Relaxed structures: amorphous Al0.8Ba0.2O0.85N0.37 on GaN

The learned potential PET-MAD made the insulator by melting and quenching. DFT then relaxed each cell, the stacks only partly.

A periodic stack with two interfaces, and hydrogen caps where the channel is cut (Al48Ba12Ga120H18N144O57), relaxed in r2SCAN:
399
Lattice="9.5674 5.5237 0 -9.5674 5.5237 0 0 0 50.2691" pbc="T T T"
Ga 0.009 5.519 0.045
Ga 3.146 5.586 0.02
Ga 1.599 8.364 0.004
Ga -4.745 2.771 0.113
Ga 6.405 5.555 0.239
Ga -1.583 8.302 0.301
N -3.107 1.872 0.622
N -0.002 1.879 0.611
N -4.747 4.637 0.647
N -1.582 4.623 0.63
N 1.607 4.601 0.637
N -7.947 4.656 0.625
N 4.764 4.69 0.645
N -6.308 7.387 0.609
N -3.218 7.421 0.58
N 7.981 4.616 0.695
N 0.019 7.385 0.672
N 3.178 7.415 0.65
Ga -0.007 1.854 2.536
Ga -3.164 1.864 2.596
Ga -7.966 4.619 2.568
Ga -4.783 4.62 2.576
Ga -1.598 4.593 2.559
Ga 1.594 4.59 2.584
Ga 4.77 4.604 2.609
Ga -6.372 7.364 2.553
Ga -3.216 7.358 2.581
Ga 0.016 7.357 2.635
Ga 3.186 7.372 2.6
Ga 7.987 4.617 2.655
N 0 0 3.237
N -4.784 2.762 3.237
N -1.595 2.762 3.237
N 1.595 2.762 3.237
N 4.784 2.762 3.237
N -6.378 5.524 3.237
N -3.189 5.524 3.237
N 0 5.524 3.237
N 3.189 5.524 3.237
N 6.378 5.524 3.237
N -1.595 8.286 3.237
N 1.595 8.286 3.237
Ga 0 0 5.194
Ga -4.784 2.762 5.194
Ga -1.595 2.762 5.194
Ga 1.595 2.762 5.194
Ga 4.784 2.762 5.194
Ga -6.378 5.524 5.194
Ga -3.189 5.524 5.194
Ga 0 5.524 5.194
Ga 3.189 5.524 5.194
Ga 6.378 5.524 5.194
Ga -1.595 8.286 5.194
Ga 1.595 8.286 5.194
N -3.189 1.841 5.835
N 0 1.841 5.835
N 3.189 1.841 5.835
N -7.973 4.603 5.835
N -4.784 4.603 5.835
N -1.595 4.603 5.835
N 1.595 4.603 5.835
N 4.784 4.603 5.835
N 7.973 4.603 5.835
N -3.189 7.365 5.835
N 0 7.365 5.835
N 3.189 7.365 5.835
Ga -3.189 1.841 7.792
Ga 0 1.841 7.792
Ga 3.189 1.841 7.792
Ga -7.973 4.603 7.792
Ga -4.784 4.603 7.792
Ga -1.595 4.603 7.792
Ga 1.595 4.603 7.792
Ga 4.784 4.603 7.792
Ga 7.973 4.603 7.792
Ga -3.189 7.365 7.792
Ga 0 7.365 7.792
Ga 3.189 7.365 7.792
N 0 0 8.432
N -4.784 2.762 8.432
N -1.595 2.762 8.432
N 1.595 2.762 8.432
N 4.784 2.762 8.432
N -6.378 5.524 8.432
N -3.189 5.524 8.432
N 0 5.524 8.432
N 3.189 5.524 8.432
N 6.378 5.524 8.432
N -1.595 8.286 8.432
N 1.595 8.286 8.432
Ga 0 0 10.389
Ga -4.784 2.762 10.389
Ga -1.595 2.762 10.389
Ga 1.595 2.762 10.389
Ga 4.784 2.762 10.389
Ga -6.378 5.524 10.389
Ga -3.189 5.524 10.389
Ga 0 5.524 10.389
Ga 3.189 5.524 10.389
Ga 6.378 5.524 10.389
Ga -1.595 8.286 10.389
Ga 1.595 8.286 10.389
N -3.189 1.841 11.029
N 0 1.841 11.029
N 3.189 1.841 11.029
N -7.973 4.603 11.029
N -4.784 4.603 11.029
N -1.595 4.603 11.029
N 1.595 4.603 11.029
N 4.784 4.603 11.029
N 7.973 4.603 11.029
N -3.189 7.365 11.029
N 0 7.365 11.029
N 3.189 7.365 11.029
H -3.189 1.841 12.049
H 0 1.841 12.049
H 3.189 1.841 12.049
H -7.973 4.603 12.049
H -1.595 4.603 12.049
H 4.784 4.603 12.049
H -3.189 7.365 12.049
H 0 7.365 12.049
H 3.189 7.365 12.049
H -3.189 1.841 16.009
H 0 1.841 16.009
H 3.189 1.841 16.009
H -7.973 4.603 16.009
H -1.595 4.603 16.009
H 4.784 4.603 16.009
H -3.189 7.365 16.009
H 0 7.365 16.009
H 3.189 7.365 16.009
N -3.189 1.841 17.029
N 0 1.841 17.029
N 3.189 1.841 17.029
N -7.973 4.603 17.029
N -4.784 4.603 17.029
N -1.595 4.603 17.029
N 1.595 4.603 17.029
N 4.784 4.603 17.029
N 7.973 4.603 17.029
N -3.189 7.365 17.029
N 0 7.365 17.029
N 3.189 7.365 17.029
Ga 0 0 17.669
Ga -4.784 2.762 17.669
Ga -1.595 2.762 17.669
Ga 1.595 2.762 17.669
Ga 4.784 2.762 17.669
Ga -6.378 5.524 17.669
Ga -3.189 5.524 17.669
Ga 0 5.524 17.669
Ga 3.189 5.524 17.669
Ga 6.378 5.524 17.669
Ga -1.595 8.286 17.669
Ga 1.595 8.286 17.669
N 0 0 19.626
N -4.784 2.762 19.626
N -1.595 2.762 19.626
N 1.595 2.762 19.626
N 4.784 2.762 19.626
N -6.378 5.524 19.626
N -3.189 5.524 19.626
N 0 5.524 19.626
N 3.189 5.524 19.626
N 6.378 5.524 19.626
N -1.595 8.286 19.626
N 1.595 8.286 19.626
Ga -3.189 1.841 20.266
Ga 0 1.841 20.266
Ga 3.189 1.841 20.266
Ga -7.973 4.603 20.266
Ga -4.784 4.603 20.266
Ga -1.595 4.603 20.266
Ga 1.595 4.603 20.266
Ga 4.784 4.603 20.266
Ga 7.973 4.603 20.266
Ga -3.189 7.365 20.266
Ga 0 7.365 20.266
Ga 3.189 7.365 20.266
N -3.189 1.841 22.223
N 0 1.841 22.223
N 3.189 1.841 22.223
N -7.973 4.603 22.223
N -4.784 4.603 22.223
N -1.595 4.603 22.223
N 1.595 4.603 22.223
N 4.784 4.603 22.223
N 7.973 4.603 22.223
N -3.189 7.365 22.223
N 0 7.365 22.223
N 3.189 7.365 22.223
Ga 0 0 22.863
Ga -4.784 2.762 22.863
Ga -1.595 2.762 22.863
Ga 1.595 2.762 22.863
Ga 4.784 2.762 22.863
Ga -6.378 5.524 22.863
Ga -3.189 5.524 22.863
Ga 0 5.524 22.863
Ga 3.189 5.524 22.863
Ga 6.378 5.524 22.863
Ga -1.595 8.286 22.863
Ga 1.595 8.286 22.863
N 0 0 24.82
N -4.784 2.762 24.82
N -1.595 2.762 24.82
N 1.595 2.762 24.82
N 4.784 2.762 24.82
N -6.378 5.524 24.82
N -3.189 5.524 24.82
N 0 5.524 24.82
N 3.189 5.524 24.82
N 6.378 5.524 24.82
N -1.595 8.286 24.82
N 1.595 8.286 24.82
Ga -1.588 4.624 25.445
Ga -6.4 7.34 25.414
Ga -3.16 7.351 25.438
Ga 0.02 1.825 25.472
Ga -4.787 4.593 25.463
Ga 1.592 4.614 25.5
Ga 4.772 4.635 25.462
Ga -0.013 7.363 25.473
Ga 3.182 7.361 25.478
Ga 6.357 7.352 25.455
Ga 1.588 10.122 25.473
Ga -1.586 10.125 25.569
N -4.785 4.529 27.381
N -1.598 4.598 27.408
N 1.559 4.607 27.448
N 4.736 4.593 27.449
N -6.396 7.293 27.363
N -3.193 7.326 27.391
N -0.091 7.328 27.384
N 3.171 7.323 27.391
N 1.566 10.114 27.374
N 0.019 1.849 27.467
N 6.363 7.316 27.453
N 7.97 4.607 27.6
Ga -4.804 8.243 27.628
Ga -1.609 2.753 27.752
Ga 1.536 8.246 28.013
Ga 1.643 2.79 28.091
Ga -6.375 5.42 28.055
Ga -3.24 5.468 28.108
Ga -0.025 5.53 28.105
Ga 4.73 8.226 28.065
Ga 3.116 5.524 28.243
Ga 6.323 5.485 28.211
Ga -1.615 8.247 28.214
Ga -9.494 5.54 28.269
O 2.161 2.745 29.843
N 1.276 8.209 29.822
N -3.207 5.295 29.948
N -6.319 5.242 29.957
O 5.932 5.53 30.026
O -0.123 5.724 30.014
O -2.036 7.973 30.009
O 4.795 8.182 29.958
N -9.046 5.717 30.109
N 3.004 5.699 30.098
Al 1.677 9.783 30.446
Al -4.699 4.406 30.535
Al -7.496 6.696 30.542
Al -1.799 6.283 30.594
Al 1.472 6.614 30.61
Al 4.535 6.485 30.755
Ba 4.754 3.049 31.289
Ba 8 4.911 31.661
O -6.75 6.892 32.136
O 1.817 9.732 32.242
O -1.929 5.912 32.337
N -4.767 4.319 32.414
O 1.368 6.791 32.373
N 4.604 6.43 32.605
Al -6.362 5.268 32.798
Ba 1.029 4.302 33.044
Al -3.027 4.673 33.018
O -0.811 8.348 32.957
Al 0.924 8.387 33.03
O -2.657 2.881 33.087
Al -4.448 2.57 33.19
O -3.392 8.261 33.41
Al -1.873 7.147 33.792
Al 4.321 6.021 34.426
N 7.716 5.444 34.498
O -6.305 5.454 34.487
Al -2.264 1.806 34.603
O -2.78 5.382 34.625
Al 6.534 3.982 34.68
O -0.274 5.979 34.728
N 1.131 8.8 34.857
N -0.813 2.909 35.095
O 4.858 4.478 35.134
O 2.516 5.901 35.121
N 5.249 7.56 35.053
Al -1.351 4.666 35.447
Al 1.052 7.02 35.368
O -2.141 7.978 35.526
Al -0.399 10.281 35.472
O 2.098 3.12 35.557
Al -7.288 4.577 35.588
Ba -5.032 7.211 35.793
Al 0.631 2.148 35.961
N -8.602 5.83 36.116
Al 2.492 4.597 36.381
Al 4.57 8.126 36.716
O -6.008 4.139 36.807
O 0.505 7.243 37.036
O -1.072 9.716 37.013
Al -1.162 7.918 37.062
O -1.411 4.759 37.195
O 3.429 6.975 37.529
O 0.43 2.237 37.811
O -3.76 3.016 37.913
N 1.596 4.817 37.958
Al -8.514 6.026 37.99
Al -0.075 3.948 38.211
Al 1.784 6.663 38.176
O 4.826 2.92 38.275
Al -5.641 4.95 38.421
O -6.823 6.271 38.356
Al -2.681 4.324 38.466
N -3.946 5.653 38.829
Al -3.478 7.413 38.786
N -1.753 7.925 38.818
Al -1.247 9.741 38.794
O 0.548 10.14 39.021
N -1.256 3.94 39.636
O 7.394 5.42 39.611
Ba 2.862 2.865 39.738
O -6.2 3.933 39.723
Ba 4.936 6.912 39.788
O 1.489 7.364 39.75
Al 1.68 9.112 40.134
O -0.034 1.303 40.945
Al -0.95 2.912 41.117
Ba -0.603 6.427 41.125
Al 8.006 5.83 41.187
O -2.382 1.847 41.694
Ba -4.966 5.207 41.716
N 1.224 9.578 41.823
O -6.932 6.825 41.964
Al -8.429 5.947 42.079
O -1.719 9.776 42.093
O 5.312 5.41 42.241
O -0.361 4.005 42.34
O 4.551 8.214 42.31
O -4.124 7.974 42.487
Al 6.222 3.977 42.831
Al 5.737 7.054 42.775
Al -0.189 9.501 43.045
N 0.063 0.26 43.553
Ba 3.321 2.969 43.773
O -0.236 7.908 43.922
Ba 2.649 8.205 44.201
O 6.267 7.154 44.409
Ba -1.206 3.175 44.554
O 6.324 4.193 44.597
Al 0.304 0.291 45.297
Al 6.511 5.738 45.446
Al -0.312 7.112 45.551
O -1.27 5.59 45.943
O 8.179 6.1 46.032
O 1.349 6.698 46.02
O 0.692 1.909 46.117
O -6.188 6.706 46.051
N 1.356 10.041 46.053
N -5.16 3.811 46.251
O 3.052 3.838 46.261
Ba -3.451 7.66 46.46
Al -6.569 5.045 46.574
N 5.187 5.961 46.714
Al 2.288 2.367 46.84
O -0.906 8.267 46.768
Al 4.861 7.687 46.935
Al 4.028 4.742 47.401
Al 0.288 9.419 47.417
Al -0.594 1.444 47.464
Al -1.42 4.867 47.624
Al 1.411 6.538 47.739
Al -4.497 4.485 47.89
N -1.336 3.014 48.103
N -3.053 5.51 48.288
O 4.845 3.453 48.39
O -6.065 5.232 48.385
N 9.289 5.39 48.389
O 2.883 5.742 48.427
O 1.323 8.203 48.446
O 1.803 2.416 48.476
O 0.021 5.653 48.452
O -4.532 2.816 48.574
Ga -1.527 2.832 49.996
Ga 4.761 2.872 50.131
Ga 0.027 0.054 50.17
Ga 1.621 2.738 50.211
Ga -6.345 5.552 50.197
Ga -3.144 5.554 50.166

A periodic stack with two interfaces, and hydrogen caps where the channel is cut (Al48Ba12Ga120H18N144O57), relaxed in r2SCAN:
399
Lattice="9.5674 5.5237 0 -9.5674 5.5237 0 0 0 50.5777" pbc="T T T"
Ga 3.247 5.647 0.075
Ga -1.563 8.231 0.115
Ga 1.578 8.27 0.186
Ga -1.588 2.753 0.275
N -4.836 4.468 0.547
N 1.626 4.609 0.531
N 6.401 7.257 0.542
N -6.315 7.386 0.524
N 0.029 1.815 0.574
N -7.981 4.629 0.629
N -3.209 7.32 0.587
N -1.617 10.109 0.625
N -1.605 4.587 0.681
N -0.006 7.287 0.692
N 4.726 4.6 0.768
N 3.119 7.403 0.852
Ga 3.206 1.85 2.519
Ga -4.804 4.579 2.53
Ga 1.597 4.608 2.525
Ga 0.023 1.827 2.58
Ga -7.968 4.614 2.572
Ga -1.592 4.623 2.614
Ga 4.775 4.598 2.646
Ga 7.971 4.612 2.577
Ga 0.001 7.345 2.612
Ga 6.364 7.342 2.581
Ga -3.203 7.361 2.564
Ga 3.182 7.37 2.701
N 0 0 3.237
N -4.784 2.762 3.237
N -1.595 2.762 3.237
N 1.595 2.762 3.237
N 4.784 2.762 3.237
N -6.378 5.524 3.237
N -3.189 5.524 3.237
N 0 5.524 3.237
N 3.189 5.524 3.237
N 6.378 5.524 3.237
N -1.595 8.286 3.237
N 1.595 8.286 3.237
Ga 0 0 5.194
Ga -4.784 2.762 5.194
Ga -1.595 2.762 5.194
Ga 1.595 2.762 5.194
Ga 4.784 2.762 5.194
Ga -6.378 5.524 5.194
Ga -3.189 5.524 5.194
Ga 0 5.524 5.194
Ga 3.189 5.524 5.194
Ga 6.378 5.524 5.194
Ga -1.595 8.286 5.194
Ga 1.595 8.286 5.194
N -3.189 1.841 5.835
N 0 1.841 5.835
N 3.189 1.841 5.835
N -7.973 4.603 5.835
N -4.784 4.603 5.835
N -1.595 4.603 5.835
N 1.595 4.603 5.835
N 4.784 4.603 5.835
N 7.973 4.603 5.835
N -3.189 7.365 5.835
N 0 7.365 5.835
N 3.189 7.365 5.835
Ga -3.189 1.841 7.792
Ga 0 1.841 7.792
Ga 3.189 1.841 7.792
Ga -7.973 4.603 7.792
Ga -4.784 4.603 7.792
Ga -1.595 4.603 7.792
Ga 1.595 4.603 7.792
Ga 4.784 4.603 7.792
Ga 7.973 4.603 7.792
Ga -3.189 7.365 7.792
Ga 0 7.365 7.792
Ga 3.189 7.365 7.792
N 0 0 8.432
N -4.784 2.762 8.432
N -1.595 2.762 8.432
N 1.595 2.762 8.432
N 4.784 2.762 8.432
N -6.378 5.524 8.432
N -3.189 5.524 8.432
N 0 5.524 8.432
N 3.189 5.524 8.432
N 6.378 5.524 8.432
N -1.595 8.286 8.432
N 1.595 8.286 8.432
Ga 0 0 10.389
Ga -4.784 2.762 10.389
Ga -1.595 2.762 10.389
Ga 1.595 2.762 10.389
Ga 4.784 2.762 10.389
Ga -6.378 5.524 10.389
Ga -3.189 5.524 10.389
Ga 0 5.524 10.389
Ga 3.189 5.524 10.389
Ga 6.378 5.524 10.389
Ga -1.595 8.286 10.389
Ga 1.595 8.286 10.389
N -3.189 1.841 11.029
N 0 1.841 11.029
N 3.189 1.841 11.029
N -7.973 4.603 11.029
N -4.784 4.603 11.029
N -1.595 4.603 11.029
N 1.595 4.603 11.029
N 4.784 4.603 11.029
N 7.973 4.603 11.029
N -3.189 7.365 11.029
N 0 7.365 11.029
N 3.189 7.365 11.029
H -3.189 1.841 12.049
H 0 1.841 12.049
H 3.189 1.841 12.049
H -7.973 4.603 12.049
H -1.595 4.603 12.049
H 4.784 4.603 12.049
H -3.189 7.365 12.049
H 0 7.365 12.049
H 3.189 7.365 12.049
H -3.189 1.841 16.009
H 0 1.841 16.009
H 3.189 1.841 16.009
H -7.973 4.603 16.009
H -1.595 4.603 16.009
H 4.784 4.603 16.009
H -3.189 7.365 16.009
H 0 7.365 16.009
H 3.189 7.365 16.009
N -3.189 1.841 17.029
N 0 1.841 17.029
N 3.189 1.841 17.029
N -7.973 4.603 17.029
N -4.784 4.603 17.029
N -1.595 4.603 17.029
N 1.595 4.603 17.029
N 4.784 4.603 17.029
N 7.973 4.603 17.029
N -3.189 7.365 17.029
N 0 7.365 17.029
N 3.189 7.365 17.029
Ga 0 0 17.669
Ga -4.784 2.762 17.669
Ga -1.595 2.762 17.669
Ga 1.595 2.762 17.669
Ga 4.784 2.762 17.669
Ga -6.378 5.524 17.669
Ga -3.189 5.524 17.669
Ga 0 5.524 17.669
Ga 3.189 5.524 17.669
Ga 6.378 5.524 17.669
Ga -1.595 8.286 17.669
Ga 1.595 8.286 17.669
N 0 0 19.626
N -4.784 2.762 19.626
N -1.595 2.762 19.626
N 1.595 2.762 19.626
N 4.784 2.762 19.626
N -6.378 5.524 19.626
N -3.189 5.524 19.626
N 0 5.524 19.626
N 3.189 5.524 19.626
N 6.378 5.524 19.626
N -1.595 8.286 19.626
N 1.595 8.286 19.626
Ga -3.189 1.841 20.266
Ga 0 1.841 20.266
Ga 3.189 1.841 20.266
Ga -7.973 4.603 20.266
Ga -4.784 4.603 20.266
Ga -1.595 4.603 20.266
Ga 1.595 4.603 20.266
Ga 4.784 4.603 20.266
Ga 7.973 4.603 20.266
Ga -3.189 7.365 20.266
Ga 0 7.365 20.266
Ga 3.189 7.365 20.266
N -3.189 1.841 22.223
N 0 1.841 22.223
N 3.189 1.841 22.223
N -7.973 4.603 22.223
N -4.784 4.603 22.223
N -1.595 4.603 22.223
N 1.595 4.603 22.223
N 4.784 4.603 22.223
N 7.973 4.603 22.223
N -3.189 7.365 22.223
N 0 7.365 22.223
N 3.189 7.365 22.223
Ga 0 0 22.863
Ga -4.784 2.762 22.863
Ga -1.595 2.762 22.863
Ga 1.595 2.762 22.863
Ga 4.784 2.762 22.863
Ga -6.378 5.524 22.863
Ga -3.189 5.524 22.863
Ga 0 5.524 22.863
Ga 3.189 5.524 22.863
Ga 6.378 5.524 22.863
Ga -1.595 8.286 22.863
Ga 1.595 8.286 22.863
N 0 0 24.82
N -4.784 2.762 24.82
N -1.595 2.762 24.82
N 1.595 2.762 24.82
N 4.784 2.762 24.82
N -6.378 5.524 24.82
N -3.189 5.524 24.82
N 0 5.524 24.82
N 3.189 5.524 24.82
N 6.378 5.524 24.82
N -1.595 8.286 24.82
N 1.595 8.286 24.82
Ga -4.8 4.601 25.443
Ga 4.776 4.611 25.431
Ga 7.982 4.611 25.432
Ga -3.185 7.383 25.443
Ga -3.183 1.849 25.453
Ga 3.18 1.846 25.486
Ga 0.008 1.854 25.484
Ga -7.957 4.611 25.498
Ga -1.58 4.597 25.462
Ga 1.58 4.6 25.493
Ga 0.016 7.356 25.508
Ga 3.182 7.363 25.462
N 4.781 4.638 27.344
N -3.177 1.863 27.398
N 0.013 1.888 27.432
N 3.206 1.886 27.418
N -4.785 4.606 27.403
N -1.609 4.621 27.428
N 1.533 4.634 27.416
N 8.013 4.637 27.36
N 3.183 7.391 27.414
N -7.905 4.655 27.474
N -3.143 7.405 27.463
N 0.049 7.375 27.505
Ga -3.208 5.545 27.832
Ga 6.384 5.528 27.923
Ga 0.035 0.053 28.006
Ga -4.783 2.761 28.002
Ga 4.788 2.805 28.004
Ga 3.157 5.537 28.028
Ga -1.517 8.342 28.043
Ga -1.588 2.78 28.117
Ga 1.65 8.332 28.103
Ga 1.611 2.818 28.182
Ga -0.023 5.513 28.229
Ga -6.304 5.621 28.211
O 4.934 3.173 29.826
O 3.033 5.363 29.805
O 6.451 5.529 29.802
O 0.157 0.091 29.894
O -5.634 5.811 29.866
O 4.806 8.064 29.86
O -1.424 8.798 29.874
N -1.645 2.689 30.036
O -0.499 5.44 30.002
O 1.715 8.583 30.029
N 1.692 2.78 30.07
Al 3.257 3.742 30.44
Al 6.492 3.858 30.517
Al 6.368 7.224 30.471
Al 0.181 1.827 30.597
Al 0.17 9.471 30.603
Al -1.685 4.441 30.874
Al 3.358 8.331 30.972
O -3.126 5.552 31.133
Al -5.008 5.574 31.481
O -5.855 4.148 32.031
O 3.814 4.294 32.046
O 5.964 6.918 32.077
O 3.242 7.025 32.156
N -3.051 8.814 32.227
O -0.003 1.56 32.281
Ba 1.104 5.596 32.29
O 0.036 9.319 32.302
Al -2.929 6.899 32.384
O -1.216 4.141 32.53
Al 4.611 5.926 32.495
N -4.691 6.754 32.978
Al 4.807 3.332 33.204
Al -1.437 8.866 33.171
O -1.378 7.051 33.251
Al -0.726 2.699 33.367
N 5.264 5.304 34.1
Ba -8.77 5.6 34.259
Ba 3.72 8.341 34.398
O -1.662 1.704 34.532
O 0.495 3.281 34.469
O -1.507 9.953 34.538
N 3.719 3.024 34.787
Al 6.895 5.71 34.837
Al -4.94 6.883 34.847
N 2.26 5.542 35.13
Al 1.949 3.633 35.339
Al 4.053 4.851 35.35
Ba -1.1 5.668 35.427
O -3.065 3.82 35.654
O -3.306 7.027 35.709
Al -2.056 2.443 36.148
O 1.913 9.448 36.139
N -5.477 5.683 36.204
O 6.666 6.428 36.545
O 1.104 1.088 36.759
Al -4.379 4.195 36.761
Al -7.178 5.463 36.989
Al 2.312 5.631 37.023
N 4.345 8.177 37.117
N 4.174 5.192 37.16
Al -4.139 6.657 37.207
N 1.925 3.761 37.252
Al 2.6 8.535 37.519
N -1.077 3.086 37.561
Al 5.17 6.609 37.7
Al 0.737 2.495 37.845
O 1.753 7.052 37.959
Al 3.679 3.692 38.138
O -4.66 7.931 38.18
N -3.637 5.122 38.331
Al -2.227 3.873 38.709
N -6.931 4.66 38.682
Al -5.255 4.948 39.505
N 5.529 6.544 39.502
N 1.14 1.905 39.582
Ba 8.179 5.998 39.717
N 3.491 4 39.922
Al -7.654 5.819 40.102
O -2.26 3.158 40.255
Al 2.203 2.995 40.57
O -5.056 3.643 40.62
Al 4.622 5.279 40.571
Ba -3.434 7.546 40.573
Al -3.811 2.42 40.654
Ba 1.816 7.999 40.661
N -5.844 6.138 40.924
O 0.768 10.453 41.078
O 6.082 4.513 41.314
O 3.532 6.216 41.627
O 2.119 2.699 42.327
Al -5.455 4.708 42.334
O 5.794 7.582 42.422
Al -5.978 7.226 42.566
O -1.965 8.162 42.733
O 3.194 8.746 42.771
Al 6.336 3.838 42.937
O -3.785 4.802 42.94
Al 4.085 7.225 42.899
O 4.817 2.826 43.137
Ba 0.311 1.153 43.466
Al -3.132 3.313 43.564
O -6.334 5.835 43.552
O -1.421 3.17 43.96
O 6.648 5.052 44.146
O 3.522 6.551 44.41
Ba 2.869 4.156 44.755
Ba -1.397 6.863 44.751
Ba 1.901 9.324 44.942
O -4.037 2.848 45.02
Al -1.149 3.241 45.711
Al 6.791 5.68 45.715
Al 4.427 7.253 45.719
O -1.577 1.466 46.145
O 0.531 3.688 46.062
N -8.41 6.049 46.137
O -2.067 4.604 46.326
O 0.226 8.293 46.434
O 5.251 5.888 46.521
Ba -4.711 5.068 46.658
O 7.644 4.545 46.779
O 3.394 8.136 46.791
Al 9.082 5.73 46.897
O -2.667 7.123 47.005
N 2.689 5.186 47.497
Al 1.099 4.229 47.682
Al -1.835 5.593 47.784
Al -2.586 8.702 47.785
Al -7.891 6.377 47.892
Al 4.484 5.191 48.021
Al 2.72 7.026 48
Al 0.261 8.869 48.061
O 1.485 2.593 48.569
N -0.223 5.191 48.566
O -6.406 5.754 48.615
N 0.217 10.789 48.569
O -3.216 5.152 48.781
N 5.599 3.916 48.851
O 1.591 8.054 48.904
O -1.243 8.351 48.878
N 4.191 6.662 49.171
Ga -6.367 5.509 50.449
Ga -0.017 5.485 50.394
Ga -0.021 10.992 50.441
Ga 1.634 2.761 50.456
Ga 4.862 2.873 50.454
Ga 6.283 5.323 50.509
Ga 4.698 8.048 50.508
Ga -3.239 5.428 50.562
